Relaxed structures: amorphous Al67Hf18Si15 oxide

A learned potential made each cell by melting and quenching, and DFT then relaxed it at 0 K.

A cell of the glass, with its volume free (Al26Hf7O65Si6), relaxed in r2SCAN+rVV10:
104
Lattice="10.7003 0 0 0 10.7003 0 0 0 10.7003" pbc="T T T"
O 0.573 2.402 0.019
O 4.019 8.733 0.043
Al 3.839 6.98 0.35
Al 3.103 10.194 0.375
O 0.348 5.193 0.527
Al 8.605 5.339 0.522
O 1.274 10.363 0.53
Al 9.145 8.015 0.701
O 8.824 9.727 0.757
Al 5.729 0.884 0.927
O 6.892 2.374 0.872
O 2.991 3.424 1.081
O 0.188 7.902 1.107
O 8.166 6.825 1.498
O 4.099 0.271 1.621
Al 0.804 9.358 1.92
O 3.545 6.549 1.97
O 9.123 1.511 2.13
O 8.717 4.384 2.105
Al 7.89 2.803 2.237
Al 8.53 10.465 2.415
O 6.753 0.257 2.47
Al 2.217 3.058 2.541
O 2.413 9.098 2.47
O 0.504 3.42 2.778
O 10.469 10.23 3.036
O 1.953 1.378 3.151
Al 7.909 7.043 3.2
Al 3.359 7.738 3.173
O 8.392 8.757 3.348
Al 3.5 10.432 3.293
Al 10 4.536 3.45
Hf 10.538 1.635 3.618
O 6.859 2.791 3.663
O 4.573 8.942 3.656
O 6.348 6.931 3.799
O 2.986 3.598 4.036
O 9.244 6.156 4.037
O 4.449 1.068 4.207
O 8.655 0.489 4.436
Hf 6.407 0.846 4.37
O 9.3 3.259 4.478
O 0.673 5.276 4.746
Al 5.791 8.267 4.718
O 2.713 7.254 4.763
O 0.259 7.978 4.788
O 2.527 10.247 4.859
Hf 9.383 9.439 5.022
Al 7.651 3.446 5.119
Hf 2.748 1.742 5.2
Si 10.391 6.486 5.211
Hf 2.812 5.184 5.289
O 0.712 1.649 5.477
O 6.305 9.815 5.497
Al 1.743 8.849 5.557
O 4.701 5.29 5.737
O 7.304 4.956 5.864
O 6.938 2.038 6.03
O 6.078 7.462 6.339
O 0.226 9.91 6.292
Si 6.057 5.8 6.436
O 2.486 3.396 6.498
O 8.4 8.74 6.587
O 9.934 6.576 6.734
Al 0.01 0.873 6.88
O 3.377 0.844 7.03
O 9.193 1.584 7.179
O 2.538 8.634 7.221
Al 6.698 9.138 7.2
O 2.404 5.807 7.306
Si 7.616 1.615 7.48
Al 3.611 9.932 7.792
O 7.188 0.107 7.94
Al 2.082 4.212 7.98
O 5.995 5.557 8.055
O 5.105 9.161 8.131
Hf 9.359 7.888 8.23
Al 2.148 7.239 8.257
O 0.903 1.135 8.374
Al 2.641 1.449 8.518
O 7.084 2.744 8.48
O 0.595 4.317 8.8
O 0.567 7.62 8.856
O 7.381 8.51 8.983
O 9.653 9.764 9.011
O 2.944 3.074 9.093
O 3.102 10.685 9.354
Si 5.859 5.469 9.635
Al 7.911 10.281 9.628
Al 5.632 8.759 9.815
O 8.652 1.225 9.979
O 2.472 6.693 9.959
Hf 10.566 0.64 10.086
Al 7.731 2.838 10.071
O 4.533 4.686 10.145
O 9.295 6.794 10.062
O 5.487 6.955 10.231
Si 0.112 3.88 10.27
O 9.187 3.856 10.269
O 4.75 1.908 10.444
O 7.087 4.824 10.416
Si 3.889 3.229 10.492
Al 0.672 6.755 10.46
O 6.317 10.263 10.527

A cell of the glass, with its volume free (Al26Hf7O65Si6), relaxed in r2SCAN+rVV10:
104
Lattice="10.4991 0 0 0 10.4991 0 0 0 10.4991" pbc="T T T"
Al 7.403 5.407 0.012
Al 1.273 8.824 0.046
Al 6.077 1.423 0.166
O 5.704 5.179 0.179
O 4.573 2.558 0.778
Al 4.769 6.65 0.795
O 1.829 7.339 0.773
O 7.679 6.866 0.937
Hf 7.084 8.756 0.916
Al 3.119 1.708 1.342
O 7.396 2.355 1.285
O 8.415 4.598 1.297
O 0.138 2.744 1.429
O 0.857 9.895 1.353
O 6.137 0.12 1.507
Al 9.13 1.777 1.482
O 1.079 5.199 1.602
Hf 9.6 6.364 1.745
O 9.095 8.56 1.822
O 5.419 7.918 1.953
O 3.8 5.712 2.086
O 3.623 0.312 2.195
Si 7.496 3.651 2.319
Al 2.122 6.587 2.406
Si 10.158 9.724 2.401
O 2.698 2.925 2.547
Al 1.131 3.71 2.466
O 9.232 0.505 2.605
Si 5.124 0.45 2.732
O 6.244 4.467 2.871
O 0.463 6.865 3.14
Hf 4.334 4.039 3.346
O 2.793 8.02 3.26
O 8.507 3.061 3.421
O 5.469 1.884 3.491
Al 4.546 8.291 3.526
O 8.658 6.31 3.71
O 0.196 9.228 3.861
O 5.425 9.846 3.863
O 0.512 3.774 4.137
O 2.696 4.961 4.231
Al 9.942 7.604 4.406
O 5.557 7.253 4.567
Al 7.267 6.808 4.656
Al 1.833 8.757 4.674
Al 9.485 3.151 4.829
O 8.311 8.313 4.982
Al 5.851 1.038 5.103
O 7.468 0.436 5.182
Si 1.728 4.153 5.249
O 4.784 3.866 5.369
O 3.632 8.677 5.357
O 4.149 0.925 5.487
O 0.82 7.577 5.607
O 10.224 1.916 5.843
O 1.718 10.203 5.802
O 2.272 2.719 5.881
Si 7.859 9.58 5.923
O 6.948 6 6.156
Al 4.996 7.865 6.205
O 8.975 4.01 6.269
Al 3.397 10.136 6.401
Al 1.241 1.236 6.533
O 1.153 4.949 6.464
Al 3.991 2.452 6.553
Al 5.362 4.965 6.72
O 6.456 8.966 6.655
O 5.797 1.795 6.869
Al 0.753 6.523 7.006
O 8.933 9.809 7.069
Al 8.204 5.319 7.258
O 4.527 6.509 7.251
Al 9.621 2.684 7.393
O 9.545 6.632 7.382
O 6.765 4.119 7.507
O 2.952 0.99 7.626
O 4.212 8.96 7.668
O 4.183 3.794 7.823
Si 6.74 2.572 7.944
O 8.173 1.83 7.963
O 0.339 1.301 8.144
O 1.742 6.783 8.438
Al 3.402 7.484 8.622
O 10.086 3.733 8.726
Hf 6.041 9.385 8.709
O 7.942 5.839 8.96
Hf 9.171 10.383 8.952
Al 9.218 7.23 9.062
Al 3.187 0.266 9.236
O 7.943 8.529 9.314
O 6.106 2.712 9.418
O 10.38 8.824 9.42
O 2.664 9.115 9.517
O 4.898 0.371 9.552
Hf 4.234 4.051 9.797
O 7.267 0.128 9.905
Hf 0.635 2.579 9.871
O 3.63 6.193 9.914
O 2.144 4.095 9.978
O 5.513 8.047 10.025
Al 1.56 5.885 10.172
O 2.309 1.356 10.32
O 10.201 6.31 10.267
O 9.594 1.25 10.367

A cell of the glass, with its volume free (Al26Hf7O65Si6), relaxed in r2SCAN+rVV10:
104
Lattice="10.6124 0 0 0 10.6124 0 0 0 10.6124" pbc="T T T"
O 1.043 3.276 0.034
O 8.263 5.772 0.044
O 5.141 0.241 0.21
Al 4.772 3.731 0.155
Al 4.078 6.478 0.36
Al 0.841 10.223 0.438
Al 1.53 7.442 0.61
O 10.537 6.729 0.703
O 7.837 0.23 0.942
O 6.439 4.162 1.179
Al 0.101 2.631 1.31
O 9.288 3.73 1.39
O 4.278 5.081 1.447
O 0.587 0.939 1.619
O 4.119 2.605 1.579
O 3.031 7.407 1.592
Al 4.484 0.87 1.675
O 3.376 10.092 1.71
Hf 9.174 5.776 1.861
O 0.993 8.881 1.903
Si 5.775 5.27 2.223
O 5.767 6.917 2.179
O 8.778 7.741 2.449
Al 7.999 0.124 2.604
Al 2.691 8.75 2.623
Al 10.151 8.721 2.921
O 0.244 2.782 3.112
O 7.456 5.495 3.135
O 9.631 10.338 3.146
O 5.079 1.194 3.268
Al 4.534 2.884 3.324
O 6.784 9.628 3.386
Al 0.273 0.995 3.556
O 5.415 4.399 3.611
O 10.315 5.402 3.633
Hf 6.992 7.655 3.633
O 7.557 1.38 3.707
Si 10.363 3.848 4.279
O 2.892 8.464 4.307
Al 6.145 0.365 4.438
O 0.175 8.143 4.4
O 8.748 3.553 4.525
O 1.72 0.661 4.618
Al 7.11 4.411 4.59
O 3.804 2.671 4.989
Al 10.073 6.626 5.096
O 8.373 7.176 5.07
O 9.938 1.303 5.159
O 5.72 7.76 5.237
Al 8.228 1.925 5.289
O 6.359 2.917 5.32
O 1.012 3.676 5.302
O 4.599 10.42 5.29
Al 4.239 8.697 5.497
Al 3.255 0.996 5.578
Al 1.518 8.367 5.605
O 7.205 0.446 5.938
O 1.173 6.623 5.935
Si 4.976 3.093 6.164
O 9.859 5.172 6.23
O 7.152 5.258 6.167
Al 0.611 0.858 6.269
Al 0.981 4.961 6.462
Al 7.311 7.08 6.627
O 2.958 8.788 6.726
O 0.601 9.684 6.675
O 4.66 4.455 6.893
O 8.297 2.689 6.958
O 7.911 8.72 7.006
O 2.263 1.039 7.096
O 4.82 1.779 7.078
Al 8.497 4.702 7.236
Si 7.459 10.188 7.27
O 0.055 1.967 7.733
O 3.178 6.529 7.905
O 5.91 7.12 7.862
Al 4.743 5.778 8.03
O 8.469 6.393 8.003
O 1.463 4.609 8.131
O 8.512 0.413 8.237
Hf 1.941 9.725 8.25
Si 9.132 2.156 8.301
O 6.134 10.081 8.262
Si 1.884 6.129 8.732
O 0.621 7.178 8.707
O 8.983 3.895 8.771
O 3.716 10.285 8.936
Hf 5.063 1.237 8.994
Hf 1.707 2.526 9.037
Al 6.128 8.397 9.073
O 1.359 0.636 9.646
O 3.657 2.654 9.561
Hf 9.276 7.285 9.582
O 4.861 5.266 9.715
O 6.221 2.708 9.791
O 7.746 8.642 9.769
O 9.053 1.838 9.967
Al 8.573 10.394 10.077
O 4.806 8.051 10.245
O 10.067 9.433 10.234
O 2.355 6.122 10.291
O 2.075 8.928 10.268
Hf 7.937 3.63 10.495
Al 3.859 9.528 10.58

A cell of the glass, with its volume free (Al26Hf7O65Si6), relaxed in r2SCAN+rVV10:
104
Lattice="10.7851 0 0 0 10.7851 0 0 0 10.7851" pbc="T T T"
Al 7.945 2.948 0.091
O 6.819 4.4 0.117
Si 10.499 4.756 0.119
O 2.339 7.822 0.082
O 5.804 9.432 0.416
Al 3.421 0.395 0.481
O 2.241 1.715 0.586
Si 1.395 8.988 0.733
O 8.484 7.203 0.799
O 9.544 3.68 0.893
O 0.092 6.04 0.961
O 8.303 10.033 1.224
Al 5.74 5.341 1.277
Hf 6.74 0.569 1.507
O 2.346 10.12 1.453
O 4.682 0.835 1.587
O 7.991 2.095 1.671
Hf 6.968 8.357 1.678
O 0.166 8.623 1.806
O 4.358 4.551 1.891
O 10.375 0.704 2.09
Al 9.93 7.043 2.061
Al 9.585 2.367 2.351
O 6.082 6.705 2.425
Al 9.655 9.854 2.384
Hf 1.483 1.254 2.558
O 0.458 3.046 2.715
O 8.77 8.157 3.034
O 6.463 9.862 2.975
Al 4.542 1.315 3.267
O 3.165 2.34 3.279
O 6.139 1.996 3.449
Al 3.685 4.023 3.354
O 7.219 4.628 3.449
O 10.454 6.099 3.473
Al 0.521 4.551 3.615
O 9.089 2.072 4.067
O 2.221 4.703 4.051
O 1.549 0.217 4.163
Si 6.568 3.382 4.209
O 9.371 9.976 4.225
O 4.312 0.014 4.355
O 5.084 4.104 4.544
Hf 5.993 6.2 4.485
O 5.488 8.136 4.644
Al 5.796 9.874 4.666
Si 8.841 8.423 4.804
Al 8.798 0.612 5.008
O 10.248 4.274 5.004
O 8.046 6.886 4.975
O 7.142 0.138 5.306
Al 10.043 6.056 5.338
O 3.947 6.295 5.303
Al 2.811 10.611 5.284
O 10.293 7.932 5.406
O 7.437 3.196 5.649
Al 9.42 2.933 5.687
Al 2.536 5.329 5.703
O 2.753 8.86 5.678
O 1.002 6.119 5.979
O 9.718 1.237 6.364
O 8.073 8.833 6.399
O 6.091 6.556 6.622
Hf 4.477 7.867 6.567
Hf 1.239 8.03 6.587
O 5.374 9.683 6.559
O 2.897 0.677 6.736
O 2.725 4.162 6.941
O 9.147 5.974 6.97
Al 7.734 7.085 6.989
Al 6.975 10.302 7.007
O 5.04 2.883 7.199
Al 6.724 2.829 7.251
O 9.824 3.353 7.425
O 7.292 1.24 7.627
O 2.713 7.108 7.745
O 0.746 9.5 7.786
Si 3.884 3.694 7.912
Al 8.967 4.664 8.116
Al 10.076 1.685 8.153
O 7.249 4.173 8.287
Al 2.716 0.929 8.354
O 4.694 8.218 8.748
O 1.004 1.516 8.806
O 4.496 4.99 8.775
O 7.402 6.711 8.844
O 6.899 9.96 8.795
O 9.467 10.771 8.781
O 3.231 2.616 9.002
Si 10.504 9.547 9.029
O 9.782 8.126 9.126
Al 7.831 0.707 9.244
Al 6.264 5.323 9.369
O 8.921 2.209 9.55
Al 5.34 9.661 9.52
Hf 3.571 6.854 9.608
O 3.797 10.758 9.581
O 9.522 5.321 9.669
Al 8.792 6.977 9.889
Al 1.732 2.644 9.988
O 1.035 4.159 10.225
O 6.724 1.399 10.444
O 0.622 9.808 10.353
O 5.285 6.375 10.636
